Relaxed structures: Fm-3m Co2MnSi(110) on P4/mmm MnPt(110)

2 cells of Co2MnSi(110) on 3 of MnPt(110), with [1-10] along [1-10]; the film is strained by +1.4% and −1.8% in the plane and +0.2% along its normal. The learned potential PET-MAD placed the film on the substrate, for up to three pairs of terminations. DFT then relaxed up to 6 Å on each side of the interface, with the rest of the substrate held and the rest of the film rigid, and the same atoms of each slab alone.

The strained slab of Fm-3m Co2MnSi(110) alone (24 Co, 12 Mn and 12 Si atoms), relaxed in r2SCAN+rVV10:
48
Lattice="0 3.9959 0 -10.9465 0 0 0 0 23.04" pbc="T T F"
Mn -10.01 2.984 6.504
Mn -4.537 2.984 6.504
Co -8.575 0.986 6.588
Co -5.972 0.986 6.588
Co -3.102 0.986 6.588
Co -0.499 0.986 6.588
Si -7.273 2.984 6.66
Si -1.8 2.984 6.66
Si -10.01 0.986 8.513
Si -4.537 0.986 8.513
Mn -7.273 0.986 8.566
Mn -1.8 0.986 8.566
Co -8.656 2.984 8.563
Co -5.891 2.984 8.564
Co -3.183 2.984 8.563
Co -0.417 2.984 8.564
Co -8.648 0.986 10.53
Co -5.899 0.986 10.53
Co -3.175 0.986 10.53
Co -0.425 0.986 10.53
Mn -10.01 2.984 10.537
Si -7.273 2.984 10.525
Mn -4.537 2.984 10.537
Si -1.8 2.984 10.525
Si -10.01 0.986 12.507
Mn -7.273 0.986 12.507
Si -4.537 0.986 12.507
Mn -1.8 0.986 12.507
Co -8.642 2.984 12.507
Co -5.905 2.984 12.507
Co -3.168 2.984 12.507
Co -0.432 2.984 12.507
Co -8.642 0.986 14.482
Co -5.905 0.986 14.482
Co -3.168 0.986 14.482
Co -0.432 0.986 14.482
Mn -10.01 2.984 14.482
Si -7.273 2.984 14.482
Mn -4.537 2.984 14.482
Si -1.8 2.984 14.482
Si -10.01 0.986 16.456
Mn -7.273 0.986 16.456
Si -4.537 0.986 16.456
Mn -1.8 0.986 16.456
Co -8.642 2.984 16.456
Co -5.905 2.984 16.456
Co -3.168 2.984 16.456
Co -0.432 2.984 16.456
